Relaxed surfaces of BeCrAlSe4 (Imma)

Miller indices refer to the conventional cell with roughly a = 7.3 Å, b = 7.3 Å, c = 10.3 Å. A slab's termination, or an adsorbate's site, needn't be the most stable one. Unless it was free, the lattice is the bulk crystal's, which may come from another functional.

A (110) slab (8 Al, 8 Be, 8 Cr and 32 Se atoms), relaxed in r2SCAN with the first 26 atoms held:
56
Lattice="10.2702 0 0 0 10.2867 0 0 0 24.55" pbc="T T F"
Se 5.184 0.032 11.026
Cr 7.717 0 10.991
Se 7.682 2.526 11.027
Se 2.617 2.617 10.956
Al 5.15 2.572 10.991
Cr 2.582 5.143 10.991
Se 5.115 5.112 10.957
Se 0.049 5.175 11.026
Al 0.015 7.715 10.991
Se 2.547 7.67 11.027
Se 7.752 7.76 10.956
Se 10.25 10.255 10.957
Be 1.306 1.299 12.275
Be 6.441 6.442 12.275
Se 7.697 0.032 13.524
Se 5.199 2.526 13.523
Se 2.562 5.175 13.524
Se 0.064 7.67 13.523
Cr 5.164 0 13.559
Al 7.732 2.572 13.559
Se 10.264 2.617 13.594
Cr 0.029 5.143 13.559
Se 7.767 5.112 13.593
Al 2.597 7.715 13.559
Se 5.129 7.76 13.594
Se 2.632 10.255 13.593
Se 5.142 7.705 8.139
Se 0.101 2.529 8.188
Se 7.687 5.217 8.202
Se 2.585 10.275 8.163
Se 4.985 2.73 8.396
Se 2.699 5.134 8.394
Se 0.025 7.824 8.381
Se 7.874 10.118 8.415
Cr 0.088 0.05 8.549
Cr 5.206 5.209 8.548
Al 2.532 2.367 8.592
Al 7.515 7.651 8.601
Be 1.779 6.894 9.016
Be 4.02 9.134 9.444
Be 9.038 3.875 9.526
Be 8.979 9.018 15.024
Be 3.725 3.993 15.107
Be 5.962 1.756 15.537
Al 0.23 2.508 15.949
Cr 2.539 0.066 16.002
Cr 7.658 5.194 16.001
Al 5.214 7.511 15.958
Se 10.142 4.974 16.135
Se 7.72 2.681 16.169
Se 2.761 7.874 16.154
Se 5.047 10.278 16.155
Se 0.06 0.074 16.348
Se 2.603 2.563 16.411
Se 5.16 5.133 16.387
Se 7.646 7.673 16.362

A (110) slab (8 Al, 8 Be, 8 Cr and 32 Se atoms), relaxed in r2SCAN with the first 28 atoms held:
56
Lattice="10.2702 0 0 0 10.2867 0 0 0 23.3015" pbc="T T F"
Cr 0 0 9.743
Se 2.533 0.032 9.708
Se 0.035 2.526 9.707
Al 2.568 2.572 9.743
Cr 5.135 5.143 9.743
Se 7.668 5.175 9.708
Se 5.17 7.67 9.707
Al 7.703 7.715 9.743
Se 5.1 2.617 9.778
Se 2.602 5.112 9.777
Se 10.235 7.76 9.778
Se 7.737 10.255 9.777
Be 8.994 3.844 11.027
Be 3.859 8.988 11.027
Se 5.184 0.032 12.345
Cr 7.717 0 12.31
Se 7.682 2.526 12.346
Se 2.617 2.617 12.275
Al 5.15 2.572 12.31
Cr 2.582 5.143 12.31
Se 5.115 5.112 12.276
Se 0.049 5.175 12.345
Al 0.015 7.715 12.31
Se 2.547 7.67 12.346
Se 7.752 7.76 12.275
Se 10.25 10.255 12.276
Be 1.306 1.299 13.594
Be 6.441 6.442 13.594
Se 7.763 2.624 6.942
Se 2.628 7.768 6.942
Se 10.224 5.114 6.973
Se 5.089 10.257 6.973
Se 2.467 2.475 7.195
Se 7.602 7.618 7.195
Se 0.09 0.076 7.251
Al 10.227 2.64 7.313
Cr 7.732 5.119 7.298
Se 5.225 5.219 7.251
Al 5.092 7.783 7.313
Cr 2.597 10.263 7.298
Be 6.443 1.29 8.193
Be 1.308 6.434 8.193
Be 3.965 3.996 14.137
Be 9.1 9.14 14.137
Al 7.936 2.767 14.668
Al 2.8 7.911 14.668
Cr 10.228 5.091 14.772
Cr 5.093 10.235 14.772
Se 7.639 0.169 14.995
Se 5.269 2.511 14.963
Se 2.503 5.312 14.995
Se 0.134 7.655 14.963
Se 2.619 0.018 15.071
Se 0.056 2.619 15.083
Se 7.754 5.161 15.071
Se 5.191 7.762 15.083

A (001) slab (8 Al, 8 Be, 8 Cr and 32 Se atoms), relaxed in r2SCAN with the first 26 atoms held:
56
Lattice="7.2827 0 0 0 14.4828 0 0 0 24.5667" pbc="T T F"
Cr 0 0 10.984
Se 1.772 1.81 11.016
Se 5.511 1.81 11.016
Cr 0 3.621 10.984
Se 1.772 5.431 10.953
Se 5.511 5.431 10.953
Cr 0 7.241 10.984
Se 1.772 9.052 11.016
Se 5.511 9.052 11.016
Cr 0 10.862 10.984
Se 1.772 12.672 10.953
Se 5.511 12.672 10.953
Be 3.641 5.431 12.283
Be 3.641 12.672 12.283
Se 0 0.05 13.511
Se 0 3.571 13.511
Se 0 7.291 13.511
Se 0 10.812 13.511
Se 3.641 0.05 13.601
Al 1.821 1.81 13.556
Al 5.462 1.81 13.556
Se 3.641 3.571 13.601
Se 3.641 7.291 13.601
Al 1.821 9.052 13.556
Al 5.462 9.052 13.556
Se 3.641 10.812 13.601
Se 3.641 3.724 8.096
Se 3.641 7.234 8.115
Se 3.641 10.87 8.115
Se 3.641 14.379 8.096
Se 0 3.731 8.371
Se 0 7.047 8.39
Se 0 11.056 8.39
Se 0 14.373 8.371
Al 1.956 5.506 8.58
Al 5.326 5.506 8.58
Al 1.956 12.597 8.58
Al 5.326 12.597 8.58
Be 0 1.81 9.191
Be 3.641 1.81 9.389
Be 3.641 9.052 9.501
Be 0 5.352 15.007
Be 0 12.751 15.007
Be 0 9.052 15.353
Cr 3.641 0.026 16.004
Cr 3.641 3.595 16.004
Cr 3.641 7.074 15.996
Cr 3.641 11.029 15.996
Se 1.923 1.81 16.085
Se 5.36 1.81 16.085
Se 1.951 9.052 16.191
Se 5.331 9.052 16.191
Se 1.874 5.399 16.259
Se 5.408 5.399 16.259
Se 1.874 12.704 16.259
Se 5.408 12.704 16.259

A (103) slab (16 Al, 16 Be, 16 Cr and 64 Se atoms), relaxed in r2SCAN with the first 38 atoms held:
112
Lattice="7.2414 0 0 0 24.1487 0 0 0 26.689" pbc="T T F"
Be 1.81 9.333 11.435
Be 5.431 21.408 11.435
Se 1.81 7.075 11.842
Se 5.431 7.102 11.785
Se 5.431 19.149 11.842
Se 1.81 19.176 11.785
Se 0.05 1.076 11.875
Se 3.571 1.076 11.875
Se 3.67 13.151 11.875
Se 7.192 13.151 11.875
Al 1.81 2.743 12.61
Al 5.431 14.817 12.61
Se 0.05 4.409 13.344
Se 3.571 4.409 13.344
Se 3.67 16.484 13.344
Se 7.192 16.484 13.344
Se 1.81 10.458 13.435
Se 5.431 10.485 13.378
Se 5.431 22.532 13.435
Se 1.81 22.559 13.378
Be 5.431 8.227 13.785
Be 1.81 20.301 13.785
Cr 0 0 14.161
Cr 3.621 0 14.161
Al 1.81 6.037 14.161
Cr 0 12.074 14.161
Cr 3.621 12.074 14.161
Al 5.431 18.112 14.161
Be 5.431 3.848 14.537
Be 1.81 15.922 14.537
Se 1.81 1.616 14.887
Se 5.431 1.589 14.944
Se 1.81 13.664 14.944
Se 5.431 13.691 14.887
Se 0.05 7.665 14.977
Se 3.571 7.665 14.977
Se 3.67 19.74 14.977
Se 7.192 19.74 14.977
Se 2.967 3.222 6.776
Se 6.587 15.297 6.776
Se 1.781 9.454 7.131
Se 5.402 21.528 7.131
Se 5.42 9.477 7.244
Se 1.799 21.552 7.244
Cr 0.035 10.928 8.097
Cr 3.541 10.889 8.123
Cr 3.656 23.002 8.097
Cr 7.162 22.964 8.123
Be 1.669 7.625 8.228
Be 5.29 19.699 8.228
Be 2.007 2.513 8.489
Al 3.88 4.393 8.478
Be 5.628 14.588 8.489
Al 0.26 16.468 8.478
Se 5.428 0.537 8.617
Se 1.807 12.611 8.617
Se 1.768 0.41 8.746
Se 7.156 6.523 8.668
Se 5.388 12.484 8.746
Se 3.536 18.598 8.668
Se 3.605 6.708 8.757
Se 7.225 18.783 8.757
Al 5.56 8.248 9.398
Al 1.939 20.323 9.398
Se 5.415 3.83 10.21
Se 1.794 15.904 10.21
Se 1.813 3.849 10.275
Se 3.696 9.829 10.304
Se 7.202 9.9 10.307
Se 5.434 15.923 10.275
Se 0.076 21.904 10.304
Se 3.582 21.974 10.307
Be 5.416 1.474 10.623
Be 1.795 13.548 10.623
Cr 7.225 5.533 10.994
Cr 3.605 17.608 10.994
Cr 3.637 5.532 11.119
Al 5.416 11.538 11.105
Cr 0.016 17.606 11.119
Al 1.796 23.613 11.105
Al 1.808 9.239 15.872
Al 5.429 21.314 15.872
Se 5.429 5.007 16.304
Se 1.809 17.081 16.304
Se 0.139 11.063 16.48
Se 3.481 11.062 16.478
Se 3.76 23.137 16.48
Se 7.102 23.136 16.478
Se 1.81 5.021 16.635
Se 5.431 17.096 16.635
Be 1.81 2.784 17.006
Be 5.43 10.248 16.952
Be 5.43 14.859 17.006
Be 1.81 22.322 16.952
Al 5.43 0.889 17.229
Al 1.81 12.963 17.229
Cr 7.093 6.653 17.349
Cr 3.473 18.728 17.349
Cr 3.767 6.652 17.351
Cr 0.146 18.727 17.351
Se 5.43 8.433 17.952
Se 1.809 20.508 17.952
Se 1.809 8.094 18.075
Se 5.43 20.168 18.075
Se 3.629 2.138 18.321
Se 7.232 2.138 18.321
Al 5.431 3.738 18.324
Se 0.008 14.212 18.321
Se 3.612 14.212 18.321
Al 1.81 15.813 18.324
Se 5.426 5.763 19.439
Se 1.805 17.838 19.439

A (211) slab (16 Al, 16 Be, 16 Cr and 64 Se atoms), relaxed in r2SCAN with the first 38 atoms held:
112
Lattice="12.5799 0 0 4.2431 13.9028 0 0 0 26.6899" pbc="T T F"
Be 2.102 3.146 11.436
Be 4.223 10.097 11.436
Se 11.512 0.317 11.776
Se 12.533 3.795 11.835
Se 13.634 7.269 11.776
Se 14.655 10.747 11.835
Se 5.222 0.266 11.86
Se 6.317 3.84 11.863
Se 7.344 7.217 11.86
Se 8.439 10.791 11.863
Cr 8.412 5.044 12.603
Cr 10.533 11.995 12.603
Se 9.479 2.87 13.346
Se 10.506 6.248 13.344
Se 11.601 9.822 13.346
Se 12.628 13.199 13.344
Se 3.19 2.819 13.43
Se 4.29 6.292 13.371
Se 5.311 9.77 13.43
Se 6.412 13.244 13.371
Be 2.142 6.942 13.77
Be 4.263 13.893 13.77
Cr 4.206 0.614 14.154
Al 5.267 4.09 14.154
Al 11.556 4.09 14.154
Cr 6.327 7.566 14.154
Al 7.388 11.042 14.154
Al 13.678 11.042 14.154
Be 8.391 1.239 14.538
Be 10.513 8.19 14.538
Se 6.243 1.888 14.937
Se 7.344 5.361 14.878
Se 8.365 8.839 14.937
Se 9.465 12.313 14.878
Se 12.607 1.932 14.964
Se 13.634 5.31 14.962
Se 14.729 8.884 14.964
Se 15.755 12.261 14.962
Se 8.492 3.203 6.882
Se 10.613 10.155 6.882
Se 2.216 3.265 7.031
Se 4.338 10.216 7.031
Se 3.405 6.661 7.259
Se 5.527 13.612 7.259
Be 13.044 3.904 8.055
Cr 4.189 4.43 8.08
Be 15.165 10.856 8.055
Cr 6.311 11.382 8.08
Al 2.997 1.208 8.172
Al 9.479 1.629 8.216
Al 5.118 8.159 8.172
Al 11.601 8.58 8.216
Se 5.203 2.172 8.531
Se 7.324 9.123 8.531
Be 8.119 4.435 8.581
Se 12.542 5.973 8.611
Be 10.24 11.386 8.581
Se 14.664 12.925 8.611
Se 6.298 5.638 8.686
Se 8.419 12.59 8.686
Se 11.714 2.262 8.79
Se 13.835 9.214 8.79
Cr 0.048 0.014 9.481
Cr 2.17 6.966 9.481
Se 8.39 1.262 10.303
Se 9.486 4.698 10.331
Se 3.17 4.798 10.269
Se 10.511 8.214 10.303
Se 11.607 11.649 10.331
Se 5.291 11.749 10.269
Se 2.067 1.193 10.381
Se 4.189 8.145 10.381
Be 6.099 1.933 10.587
Be 8.22 8.885 10.587
Al 11.587 6.015 11.044
Al 13.708 12.967 11.044
Cr 10.506 2.522 11.091
Al 5.334 5.967 11.058
Cr 12.628 9.474 11.091
Al 7.455 12.918 11.058
Cr 2.087 3.16 15.76
Cr 4.208 10.112 15.76
Se 9.528 0.933 16.492
Se 3.195 1.014 16.456
Se 4.211 4.3 16.5
Se 11.65 7.884 16.492
Se 5.317 7.966 16.456
Se 6.333 11.251 16.5
Se 10.555 4.36 16.562
Se 12.677 11.311 16.562
Be 8.36 4.974 17.015
Be 10.482 11.926 17.015
Be 3.849 6.426 17.056
Be 5.971 13.377 17.056
Al 5.604 2.101 17.246
Al 11.719 2.118 17.176
Al 7.726 9.053 17.246
Al 13.84 9.069 17.176
Cr 12.623 5.673 17.338
Cr 14.745 12.625 17.338
Se 13.576 3.474 18.017
Se 15.698 10.425 18.017
Se 12.553 0.001 18.146
Se 14.675 6.952 18.146
Se 7.333 3.382 18.304
Se 8.187 6.914 18.277
Se 9.454 10.334 18.304
Se 10.308 13.865 18.277
Cr 8.245 1.008 18.553
Cr 10.367 7.959 18.553
Se 11.673 6.339 19.53
Se 13.794 13.29 19.53

A (001) slab (8 Al, 8 Be, 8 Cr and 32 Se atoms), relaxed in r2SCAN:
56
Lattice="7.2827 0 0 0 14.4828 0 0 0 24.6571" pbc="T T F"
Se 3.641 10.965 7.029
Se 3.641 14.38 7.029
Se 0 10.966 7.239
Se 0 14.379 7.239
Al 1.816 12.672 7.486
Al 5.466 12.672 7.486
Be 3.641 1.164 8.735
Be 3.641 9.698 8.735
Se 1.759 5.431 9.625
Se 5.524 5.431 9.625
Se 1.766 1.798 9.75
Se 5.517 1.798 9.75
Cr 0 3.713 9.818
Cr 0 7.15 9.818
Se 1.766 9.064 9.75
Se 5.517 9.064 9.75
Cr 0 10.873 9.756
Cr 0 14.472 9.756
Se 1.779 12.672 9.914
Se 5.503 12.672 9.914
Be 3.641 5.431 10.986
Be 3.641 12.672 11.158
Se 0 3.569 12.247
Se 0 7.293 12.247
Se 0 0.072 12.323
Al 1.82 1.811 12.329
Al 5.462 1.811 12.329
Se 3.641 3.549 12.334
Se 3.641 7.313 12.334
Al 1.82 9.051 12.329
Al 5.462 9.051 12.329
Se 0 10.79 12.323
Se 3.641 0.052 12.41
Se 3.641 10.81 12.41
Be 0 5.431 13.499
Be 0 12.672 13.671
Se 1.862 5.431 14.743
Se 5.42 5.431 14.743
Cr 3.641 10.954 14.838
Cr 3.641 14.391 14.838
Se 1.876 1.823 14.907
Se 5.407 1.823 14.907
Cr 3.641 3.632 14.902
Cr 3.641 7.23 14.902
Se 1.876 9.039 14.907
Se 5.407 9.039 14.907
Se 1.883 12.672 15.032
Se 5.4 12.672 15.032
Be 0 2.458 15.923
Be 0 8.404 15.923
Al 1.826 5.431 17.172
Al 5.457 5.431 17.172
Se 3.641 3.724 17.419
Se 3.641 7.138 17.419
Se 0 3.725 17.629
Se 0 7.137 17.629
